Relaxed structures: LaNiSiN

In LaNiSiN, every La atom was replaced by Y or Lu. Each began in the structure of LaNiSiN, and the atoms and the lattice relaxed within its symmetry.

LaNiSiN (P4/nmm), relaxed in LDA (GPAW):
{"group": "P4/nmm", "origin": 2, "cell": {"a": 3.762, "c": 8.251}, "sites": [["La", "2c", 0.25, 0.25, 0.6596], ["N", "2c", 0.25, 0.25, 0.3634], ["Ni", "2a", 0.25, 0.75, 0], ["Si", "2c", 0.25, 0.25, 0.1497]]}

YNiSiN (P4/nmm), relaxed in LDA (GPAW):
{"group": "P4/nmm", "origin": 2, "cell": {"a": 3.562, "c": 8.167}, "sites": [["N", "2c", 0.25, 0.25, 0.376], ["Ni", "2a", 0.25, 0.75, 0], ["Si", "2c", 0.25, 0.25, 0.1615], ["Y", "2c", 0.25, 0.25, 0.6511]]}

LuNiSiN (P4/nmm), relaxed in r2SCAN (VASP):
{"group": "P4/nmm", "origin": 2, "cell": {"a": 3.568, "c": 8.152}, "sites": [["Lu", "2c", 0.25, 0.25, 0.6524], ["N", "2c", 0.25, 0.25, 0.379], ["Ni", "2a", 0.25, 0.75, 0], ["Si", "2c", 0.25, 0.25, 0.1638]]}

LuNiSiN (P4/nmm), relaxed in PBEsol (VASP):
{"group": "P4/nmm", "origin": 2, "cell": {"a": 3.538, "c": 8.173}, "sites": [["Lu", "2c", 0.25, 0.25, 0.6497], ["N", "2c", 0.25, 0.25, 0.3802], ["Ni", "2a", 0.25, 0.75, 0], ["Si", "2c", 0.25, 0.25, 0.1651]]}

LuNiSiN (P4/nmm), relaxed in LDA (GPAW):
{"group": "P4/nmm", "origin": 2, "cell": {"a": 3.496, "c": 8.136}, "sites": [["Lu", "2c", 0.25, 0.25, 0.6484], ["N", "2c", 0.25, 0.25, 0.3803], ["Ni", "2a", 0.25, 0.75, 0], ["Si", "2c", 0.25, 0.25, 0.1651]]}

YNiSiN (P4/nmm), held on the lattice of LaNiSiN, relaxed in r2SCAN (VASP):
{"group": "P4/nmm", "origin": 2, "cell": {"a": 3.826, "c": 8.32}, "sites": [["N", "2c", 0.25, 0.25, 0.3724], ["Ni", "2a", 0.25, 0.75, 0], ["Si", "2c", 0.25, 0.25, 0.1572], ["Y", "2c", 0.25, 0.25, 0.653]]}

YNiSiN (P4/nmm), held on the lattice of LaNiSiN, relaxed in PBEsol (VASP):
{"group": "P4/nmm", "origin": 2, "cell": {"a": 3.791, "c": 8.297}, "sites": [["N", "2c", 0.25, 0.25, 0.3738], ["Ni", "2a", 0.25, 0.75, 0], ["Si", "2c", 0.25, 0.25, 0.1582], ["Y", "2c", 0.25, 0.25, 0.6514]]}

YNiSiN (P4/nmm), held on the lattice of LaNiSiN, relaxed in LDA (GPAW):
{"group": "P4/nmm", "origin": 2, "cell": {"a": 3.762, "c": 8.251}, "sites": [["N", "2c", 0.25, 0.25, 0.3737], ["Ni", "2a", 0.25, 0.75, 0], ["Si", "2c", 0.25, 0.25, 0.1575], ["Y", "2c", 0.25, 0.25, 0.6502]]}
